Relaxed structures: amorphous Zr60Ta26Al14

A learned potential made each cell by melting and quenching, and DFT then relaxed it at 0 K.

A cell of the glass, with its volume free (14 Al, 26 Ta and 60 Zr atoms), relaxed in r2SCAN:
100
Lattice="12.8044 0 0 0 12.8044 0 0 0 12.8044" pbc="T T T"
Zr 2.733 0.653 0.087
Zr 1.443 9.671 0.124
Ta 4.426 8.449 0.166
Ta 12.09 7.358 0.468
Ta 5.124 5.729 0.717
Zr 2.126 6.792 0.778
Zr 10.07 3.946 0.886
Zr 0.092 2.019 1.033
Al 11.63 11.154 0.993
Zr 9.416 9.438 1.092
Zr 2.473 3.757 1.425
Zr 10.114 0.874 1.594
Zr 4.415 11.181 1.743
Zr 7.106 2.357 2.001
Al 12.624 4.789 2.111
Zr 1.262 11.727 2.238
Zr 10.141 6.587 2.307
Zr 6.307 8.569 2.258
Zr 7.536 11.89 2.301
Ta 4.327 1.311 2.413
Zr 7.355 5.542 2.574
Zr 12.092 9.023 2.777
Ta 2.848 9.139 2.817
Ta 4.79 4.121 3.038
Ta 4.11 6.755 3.216
Al 1.693 1.37 3.433
Ta 10.305 11.406 3.531
Al 9.24 3.555 3.58
Zr 1.076 6.79 3.742
Zr 11.665 2.011 4.061
Zr 8.85 8.581 4.09
Al 8.756 0.923 4.278
Zr 1.486 3.934 4.602
Zr 5.876 0.16 4.734
Zr 11.391 5.131 4.686
Zr 3.021 11.769 4.729
Al 12.696 12.075 4.67
Zr 5.352 9.582 4.833
Ta 6.154 6.777 5.009
Zr 6.631 3.445 5.05
Zr 1.067 9.48 5.148
Zr 3.733 2.118 5.296
Ta 8.168 11.088 5.266
Ta 11.461 7.703 5.547
Zr 8.672 5.882 5.589
Zr 3.19 7.646 5.922
Zr 4.123 4.933 6.181
Ta 0.942 1.22 6.262
Zr 10.885 10.147 6.262
Zr 9.247 3.018 6.461
Zr 10.765 0.307 6.559
Ta 0.688 5.857 6.653
Al 7.781 0.521 6.868
Ta 12.085 3.408 6.877
Zr 8.191 8.527 7.117
Al 0.819 11.413 7.275
Zr 6.139 10.812 7.364
Zr 3.645 0.02 7.516
Zr 5.591 2.083 7.687
Zr 10.731 5.996 7.84
Zr 5.449 7.374 7.855
Zr 0.518 8.418 7.914
Zr 2.173 3.007 8.039
Zr 7.255 4.693 8.016
Al 8.898 11.302 8.019
Zr 3.255 9.971 8.06
Al 2.657 6.294 8.58
Al 10.711 8.589 8.935
Al 12.335 1.689 8.954
Zr 11.462 11.545 9.248
Zr 9.244 1.13 9.293
Zr 4.709 4.185 9.397
Ta 0.127 4.649 9.36
Zr 9.985 3.9 9.513
Ta 1.739 0.168 9.55
Ta 8.098 6.803 9.602
Zr 6.582 12.25 9.885
Ta 5.779 9.194 10.004
Al 1.111 10.254 10.126
Al 6.708 2.315 10.245
Ta 4.014 1.415 10.323
Zr 8.63 9.594 10.322
Ta 3.179 8.376 10.544
Zr 0.497 7.316 10.722
Ta 5.421 6.533 10.831
Zr 3.793 11.209 11.047
Ta 1.433 2.543 11.075
Zr 2.758 5.135 11.247
Zr 10.409 6.476 11.193
Ta 11.41 9.541 11.524
Zr 11.067 2.208 11.557
Zr 7.646 4.614 11.701
Zr 0.043 12.497 11.74
Zr 9.4 11.909 11.916
Ta 12.803 4.696 12.198
Ta 8.287 1.667 12.345
Zr 4.96 3.098 12.54
Zr 6.604 10.428 12.538
Zr 7.614 7.396 12.589
Ta 5.72 0.404 12.669

A cell of the glass, with its volume free (14 Al, 26 Ta and 60 Zr atoms), relaxed in r2SCAN:
100
Lattice="12.824 0 0 0 12.824 0 0 0 12.824" pbc="T T T"
Ta 1.015 12.55 0.016
Zr 2.771 9.997 0.075
Ta 0.011 6 0.239
Zr 12.502 10.058 0.238
Zr 6.16 10.886 0.159
Al 7.207 3.427 0.254
Zr 2.239 4.06 0.337
Zr 9.249 11.243 0.359
Al 7.8 8.65 0.798
Zr 9.273 1.477 0.913
Zr 10.499 4.225 0.978
Zr 4.945 8.367 1.241
Zr 12.822 2.204 1.335
Zr 6.154 0.848 1.469
Zr 7.93 5.879 1.769
Ta 11.411 12.541 1.818
Zr 2.951 1.102 1.968
Ta 3.012 6.177 2.053
Al 10.958 6.823 2.275
Zr 0.914 8.069 2.264
Al 4.3 11.42 2.264
Zr 5.171 3.901 2.474
Zr 10.803 9.789 2.723
Zr 1.164 11.273 2.785
Zr 12.743 4.861 3.089
Zr 6.882 10.128 3.123
Al 2.371 3.671 3.212
Zr 7.883 2.67 3.294
Zr 8.881 12.508 3.369
Zr 5.588 7.036 3.511
Zr 10.964 2.176 3.765
Zr 3.584 9.218 3.898
Zr 8.771 7.777 4.003
Ta 5.916 0.072 4.145
Ta 9.944 4.971 4.078
Ta 1.016 1.22 4.36
Al 11.6 12.18 4.535
Ta 7.315 5.163 4.603
Zr 1.952 6.489 4.681
Zr 3.893 2.061 4.786
Ta 3.1 12.079 4.903
Zr 11.904 7.102 5.117
Zr 1.089 9.377 5.303
Zr 4.384 5.19 5.536
Zr 10.499 9.722 5.617
Al 6.412 2.595 5.797
Ta 1.662 3.574 5.916
Zr 5.987 10.565 5.929
Zr 9.147 3.08 6.33
Zr 11.822 4.305 6.305
Zr 6.628 7.552 6.277
Zr 8.303 12.798 6.397
Ta 0.623 11.722 6.517
Al 3.718 8.056 6.583
Zr 11.934 1.366 6.666
Ta 5.075 0.373 6.819
Zr 9.514 6.558 6.773
Ta 2.195 1.011 7.134
Al 6.804 4.843 7.395
Al 10.925 11.6 7.609
Zr 4.125 3.334 7.745
Zr 1.921 5.929 7.716
Zr 3.307 10.922 7.686
Zr 12.485 9.022 7.949
Zr 8.606 9.81 7.879
Al 11.898 6.036 8.532
Al 5.631 9.152 8.526
Zr 7.293 1.963 8.591
Ta 6.571 11.85 8.643
Ta 0.923 3.234 8.726
Zr 4.649 6.313 8.924
Ta 10.92 2.828 9.034
Ta 9.04 4.832 9
Ta 7.456 7.145 9.078
Zr 12.798 0.405 9.233
Zr 2.569 8.53 9.442
Zr 9.321 0.062 9.518
Zr 4.153 0.859 9.563
Ta 10.089 7.858 9.58
Zr 6.264 4.06 10.212
Ta 3.215 4.058 10.402
Zr 11.109 10.495 10.38
Al 4.572 10.818 10.439
Zr 1.633 11.174 10.37
Al 0.898 5.451 10.478
Ta 12.737 7.98 10.74
Zr 7.984 9.852 10.765
Ta 9.136 2.938 11.026
Zr 10.863 5.469 11.144
Ta 1.92 1.675 11.247
Zr 5.478 8.102 11.25
Zr 6.987 0.667 11.425
Ta 12.454 3.159 11.415
Zr 11.231 0.541 11.743
Zr 8.007 6.168 11.674
Zr 2.645 7.017 12.014
Ta 4.676 2.453 12.124
Ta 3.853 12.691 12.368
Zr 10.375 8.069 12.611
Zr 5.02 5.405 12.77

A cell of the glass, with its volume free (14 Al, 26 Ta and 60 Zr atoms), relaxed in r2SCAN:
100
Lattice="12.8002 0 0 0 12.8002 0 0 0 12.8002" pbc="T T T"
Zr 10.066 3.259 0.089
Zr 2.305 2.093 0.183
Zr 11.603 10.987 0.161
Ta 8.63 5.947 0.297
Zr 11.416 6.443 0.302
Ta 5.302 2.225 0.591
Zr 3.869 7.272 0.576
Al 3.102 9.995 0.604
Zr 9.504 0.301 0.759
Zr 6.845 8.129 0.776
Al 6.455 12.706 1.382
Zr 12.686 3.516 1.497
Ta 0.039 0.454 1.669
Zr 6.335 4.949 1.748
Ta 5.436 10.209 1.833
Zr 7.879 2.402 1.911
Ta 1.485 7.886 1.953
Ta 0.915 10.598 2.086
Zr 3.309 12.554 2.149
Ta 11.481 8.709 2.156
Zr 8.414 10.56 2.295
Zr 2.96 4.658 2.43
Ta 8.927 7.474 2.644
Zr 9.981 4.75 2.768
Zr 5.072 7.284 3.153
Ta 1.595 2.042 3.271
Zr 12.39 6.372 3.341
Zr 5.044 2.235 3.404
Zr 11.022 11.197 3.391
Zr 11.057 1.975 3.666
Al 8.575 0.476 4
Zr 3.439 9.935 3.952
Ta 5.944 11.931 4.047
Zr 6.828 9.24 4.309
Al 0.363 9.018 4.395
Zr 7.768 3.5 4.511
Zr 0.849 12.089 4.566
Ta 0.217 4.161 4.667
Ta 4.86 5.25 4.724
Zr 2.281 6.794 4.794
Zr 10.138 8.492 5.059
Zr 3.517 0.188 5.316
Zr 2.927 3.368 5.379
Zr 7.555 6.457 5.351
Zr 10.357 5.202 5.61
Ta 11.084 12.608 5.733
Al 4.779 7.931 5.949
Zr 8.432 11.35 6.032
Ta 0.152 1.864 6.182
Zr 6.368 0.948 6.272
Ta 12.66 6.79 6.407
Ta 2.34 9.562 6.433
Zr 9.425 1.905 6.639
Zr 5.159 10.855 6.708
Zr 5.778 3.817 6.754
Zr 12.09 10.091 6.928
Al 7.541 8.86 7.187
Al 0.988 4.243 7.381
Zr 3.24 5.937 7.531
Zr 1.411 12.248 7.626
Zr 10.032 7.278 7.868
Zr 3.309 2.041 8.021
Zr 8.319 4.577 8.078
Zr 11.166 4.057 8.243
Ta 11.095 0.106 8.375
Zr 6.186 6.677 8.447
Al 4.177 8.654 8.395
Ta 9.681 10.311 8.414
Al 8.186 0.042 8.599
Zr 1.119 8.487 8.609
Ta 0.248 1.952 8.922
Ta 5.017 0.024 9.044
Al 6.805 2.233 9.029
Ta 4.943 4.391 9.474
Zr 6.621 10.704 9.472
Zr 0.18 6.142 9.56
Zr 2.89 10.672 9.789
Ta 12.723 11.322 10.009
Zr 9.65 2.133 10.142
Zr 2.113 3.811 10.183
Zr 8.095 8.278 10.235
Zr 11.189 8.709 10.226
Al 2.261 0.634 10.287
Zr 3.223 6.795 10.402
Zr 9.756 5.68 10.602
Ta 4.637 2.106 10.828
Zr 9.595 11.636 10.821
Al 12.148 3.897 11.126
Zr 4.964 9.046 11.26
Ta 7.168 0.694 11.397
Al 6.084 6.298 11.422
Zr 12.167 1.026 11.649
Zr 7.195 3.659 11.557
Zr 0.978 8.814 11.908
Zr 4.499 12.218 12.009
Ta 4.13 4.496 12.332
Al 7.186 10.796 12.374
Ta 1.493 11.963 12.443
Zr 1.397 5.708 12.591
Zr 9.545 8.857 12.738

A cell of the glass, with its volume free (14 Al, 26 Ta and 60 Zr atoms), relaxed in r2SCAN:
100
Lattice="12.8237 0 0 0 12.8237 0 0 0 12.8237" pbc="T T T"
Ta 4.842 9.693 0.012
Zr 12.486 8.139 0.167
Ta 11.304 0.604 0.606
Zr 0.669 2.394 0.569
Zr 3.138 4.741 0.631
Al 7.858 6.999 0.632
Al 0.255 5.342 0.73
Zr 2.088 9.871 0.716
Zr 5.146 2.283 0.779
Zr 8.937 11.445 1.005
Ta 5.974 12.036 1.105
Ta 10.426 5.993 1.26
Zr 5.109 7.259 1.292
Zr 8.4 1.36 1.362
Al 9.827 8.779 1.438
Zr 2.998 12.711 1.465
Zr 11.921 10.856 1.725
Zr 7.956 4.327 1.952
Ta 6.968 9.45 2.172
Zr 2.215 7.46 2.34
Zr 11.067 3.091 2.441
Zr 2.729 2.841 2.804
Al 5.163 4.648 2.758
Zr 0.459 0.426 3.042
Zr 4.294 10.232 3.07
Al 10.272 0.231 3.281
Ta 6.135 2.187 3.325
Zr 8.41 7.143 3.411
Zr 11.692 7.598 3.472
Zr 0.41 4.951 3.623
Zr 7.173 12.28 3.625
Zr 1.054 10.072 3.686
Ta 4.05 0.468 4.117
Zr 9.935 10.138 4.126
Ta 9.987 4.952 4.234
Al 3.22 5.577 4.213
Ta 8.74 2.375 4.349
Zr 5.556 7.337 4.494
Zr 6.928 4.588 5.07
Al 1.795 1.719 5.207
Ta 1.328 7.344 5.178
Zr 7.229 9.754 5.191
Ta 4.201 3.245 5.297
Zr 11.667 2.535 5.353
Zr 11.885 12.191 5.62
Zr 3.523 9.023 5.824
Ta 5.109 11.561 5.903
Ta 6.42 1.513 6.019
Zr 1.969 11.676 6.014
Ta 12.177 9.281 6.056
Zr 8.865 12.816 6.083
Zr 9.056 7.495 6.194
Zr 1.563 4.417 6.287
Zr 11.884 6.285 6.424
Ta 3.756 0.924 7.028
Zr 8.959 3.636 7.042
Ta 9.765 10.305 6.988
Zr 3.963 6.148 7.175
Ta 0.572 1.226 7.503
Zr 5.898 8.657 7.638
Ta 5.387 3.5 7.662
Al 6.845 5.969 7.689
Ta 1.419 8.906 7.749
Ta 10.696 1.278 7.983
Zr 6.729 11.723 8.122
Zr 12.089 3.909 8.253
Zr 3.566 10.92 8.418
Zr 2.55 3.143 8.626
Zr 12.464 11.519 8.656
Al 7.91 1.492 8.808
Zr 9.445 6.14 8.903
Zr 11.452 8.466 8.865
Zr 1.374 6.297 8.989
Al 9.415 11.899 9.115
Zr 8.376 9.245 9.305
Al 2.146 0.316 9.518
Ta 3.622 8.136 9.456
Zr 5.078 1.446 9.621
Ta 7.092 4.145 9.695
Ta 9.784 3.281 9.84
Al 5.7 9.9 10.178
Zr 4.128 4.978 10.283
Zr 12.539 1.757 10.405
Zr 1.165 9.52 10.513
Zr 6.421 7.139 10.74
Zr 11.694 5.734 10.985
Ta 9.894 0.779 11.082
Al 1.338 4.275 11.126
Zr 7.278 12.175 11.175
Zr 9.817 7.903 11.481
Zr 10.905 10.826 11.51
Zr 4.04 11.969 11.474
Zr 7.402 2.355 11.677
Ta 8.717 5.185 11.671
Zr 2.904 1.957 11.763
Zr 2.533 7.067 12
Zr 0.881 12.282 12.097
Ta 7.503 9.45 12.295
Al 6.039 4.839 12.478
Zr 10.559 3.307 12.608

A cell of the glass, with its volume free (14 Al, 26 Ta and 60 Zr atoms), relaxed in r2SCAN:
100
Lattice="12.8097 0 0 0 12.8097 0 0 0 12.8097" pbc="T T T"
Al 9.462 1.759 0.006
Ta 2.246 7.255 0.009
Zr 6.475 1.882 0.16
Zr 2.879 10.197 0.16
Al 5.634 9.305 0.258
Zr 11.413 3.753 0.396
Zr 8.314 9.705 0.653
Ta 1.376 4.436 0.765
Al 4.054 5.445 0.934
Zr 0.223 11.223 1.059
Zr 6.895 6.503 1.223
Ta 10.366 12.075 1.293
Zr 0.932 1.503 1.415
Zr 12.194 6.745 1.411
Al 10.97 9.344 1.61
Zr 3.682 0.309 1.684
Zr 7.651 12.438 1.78
Al 9.721 5.48 2.003
Al 1.247 8.801 2.083
Ta 3.995 8.22 2.167
Al 10.894 1.752 2.363
Zr 8.342 2.98 2.356
Ta 5.878 3.987 2.464
Zr 5.035 10.88 2.644
Zr 1.986 6.204 2.857
Zr 3.263 3.318 2.996
Ta 6.803 8.71 3.061
Ta 9.447 7.808 3.363
Zr 2.112 11.067 3.487
Zr 0.139 3.48 3.586
Zr 5.69 1.251 3.659
Zr 9.21 10.545 3.784
Ta 7.776 5.736 3.994
Zr 12.202 12.768 4.018
Zr 4.922 6.308 4.105
Zr 12.359 9.569 4.213
Zr 2.291 1.161 4.454
Zr 10.06 3.797 4.546
Zr 11.844 6.414 4.451
Zr 9.018 0.828 4.72
Ta 2.364 8.391 4.695
Zr 6.773 11.605 5.122
Ta 4.881 9.253 5.18
Zr 7.2 3.28 5.435
Ta 1.928 5.13 5.443
Ta 3.861 11.867 5.619
Zr 7.515 8.349 5.939
Zr 4.25 3.876 6.097
Al 10.669 11.638 6.067
Ta 12.223 4.338 6.398
Zr 10.482 8.823 6.367
Zr 9.264 6.013 6.537
Zr 0.71 11.731 6.613
Zr 11.477 1.441 6.827
Al 6.354 5.792 6.811
Zr 5.383 1.114 6.884
Zr 1.694 2.28 6.946
Zr 3.716 7.072 6.887
Zr 0.649 7.431 6.917
Ta 8.486 10.761 7.409
Zr 2.726 9.774 7.498
Zr 9.502 3.462 7.833
Zr 5.641 11.091 7.894
Zr 8.205 0.676 8.146
Ta 2.017 4.941 8.195
Ta 3.025 12.583 8.373
Zr 5.997 3.233 8.493
Zr 11.28 6.321 8.583
Zr 5.957 8.184 8.808
Zr 12.55 3.526 9.037
Zr 10.789 11.759 8.988
Al 4.591 5.596 9.147
Al 0.479 0.731 9.233
Zr 12.01 9.019 9.168
Zr 9.013 8.548 9.256
Ta 3.172 2.528 9.484
Zr 7.82 5.581 9.584
Zr 2.253 7.686 9.807
Ta 10.505 1.755 9.99
Ta 5.471 0.671 10.067
Zr 1.044 10.754 10.115
Zr 4.116 10.277 10.362
Al 7.878 2.557 10.452
Al 10.345 4.489 10.582
Ta 6.988 10.366 10.612
Ta 2.774 4.944 11.111
Zr 0.052 5.915 11.228
Zr 8.498 12.565 11.243
Ta 0.948 2.724 11.422
Zr 2.567 0.091 11.498
Ta 4.703 7.222 11.526
Ta 7.37 7.68 11.461
Zr 5.748 4.434 11.556
Zr 10.494 10.216 11.647
Zr 11.905 0.301 11.857
Al 0.09 8.731 12.072
Zr 10.027 6.985 12.152
Ta 5.469 12.008 12.403
Ta 8.474 4.418 12.527
Zr 3.653 2.586 12.565

A cell of the glass, with its volume free (14 Al, 26 Ta and 60 Zr atoms), relaxed in r2SCAN:
100
Lattice="12.8027 0 0 0 12.8027 0 0 0 12.8027" pbc="T T T"
Ta 1.052 0.719 0.193
Ta 8.721 2.225 0.219
Zr 5.467 10.426 0.428
Zr 5.904 3.023 0.524
Zr 0.506 3.748 0.706
Zr 8.724 11.987 0.89
Al 8.057 9.211 1.015
Ta 11.251 1.482 1.133
Zr 5.5 5.942 1.227
Al 11.778 6.462 1.363
Al 3.198 2.048 1.505
Ta 2.088 6.357 1.788
Zr 5.756 0.182 1.944
Zr 10.612 9.502 2.043
Zr 8.869 6.648 2.137
Zr 0.618 8.696 2.137
Al 3.425 9.018 2.085
Zr 3.031 11.943 2.15
Ta 7.852 4.013 2.313
Zr 10.68 4.046 2.557
Zr 0.39 11.699 2.628
Zr 6.19 8.231 2.89
Zr 8.312 1.201 2.976
Zr 0.514 2.068 3.173
Ta 10.666 12.355 3.231
Zr 3.272 4.232 3.335
Al 5.673 2.6 3.508
Al 0.43 4.874 3.489
Zr 7.868 10.858 3.49
Zr 3.695 7.034 4.118
Ta 3.098 1.425 4.242
Zr 11.463 7.125 4.215
Zr 4.757 10.423 4.212
Zr 6.268 5.385 4.502
Ta 10.468 1.979 4.576
Ta 9.162 5.333 4.827
Zr 8.686 8.261 4.93
Ta 1.903 9.15 4.867
Zr 11.949 10.151 4.917
Al 2.277 11.78 5.067
Zr 5.62 0.231 5.298
Ta 1.24 6.451 5.461
Zr 7.745 2.68 5.58
Zr 12.649 0.588 5.703
Ta 1.759 3.477 5.944
Ta 5.323 8.143 5.936
Zr 9.358 12.368 5.9
Ta 4.573 2.976 5.986
Zr 11.667 4.109 5.951
Ta 3.914 5.598 6.777
Zr 7.127 10.27 6.792
Ta 10.272 9.546 7.044
Zr 10.545 6.672 7.134
Zr 2.538 0.883 7.204
Zr 7.421 6.599 7.16
Ta 2.745 8.083 7.272
Al 0.019 8.301 7.256
Zr 4.23 10.761 7.296
Al 9.012 4.329 7.504
Zr 1.123 10.83 7.542
Zr 10.11 1.758 7.836
Ta 0.778 5.496 7.926
Zr 7.122 0.635 8.023
Zr 6.205 3.775 8.141
Ta 0.322 2.431 8.283
Zr 11.681 12.526 8.443
Al 8.998 11.341 8.634
Zr 3.117 3.575 8.693
Zr 5.391 8.123 8.754
Zr 4.438 0.349 9.139
Al 11.083 4.269 9.073
Ta 8.663 8.613 9.111
Zr 11.492 10.006 9.661
Ta 6.52 10.781 9.677
Ta 8.672 5.898 9.818
Zr 2.944 6.367 9.766
Zr 11.714 7.003 9.833
Ta 1.426 8.819 9.804
Zr 8.185 3.06 10.32
Zr 1.287 12.139 10.258
Zr 3.865 10.184 10.374
Ta 0.617 4.249 10.519
Ta 2.125 1.964 10.624
Al 5.047 2.628 10.659
Zr 5.741 5.434 10.656
Zr 9.5 0.28 10.789
Zr 11.835 1.882 10.972
Ta 8.879 10.28 11.362
Zr 6.732 0.288 11.584
Zr 6.771 8.135 11.62
Zr 10.662 4.57 12.096
Zr 0.892 6.544 12.068
Zr 9.782 7.605 12.056
Zr 3.906 0.263 12.152
Al 12.272 8.945 12.172
Zr 3.743 7.75 12.317
Zr 3.224 4.406 12.398
Al 7.906 5.115 12.504
Zr 1.963 10.352 12.594
Zr 11.634 11.687 12.607
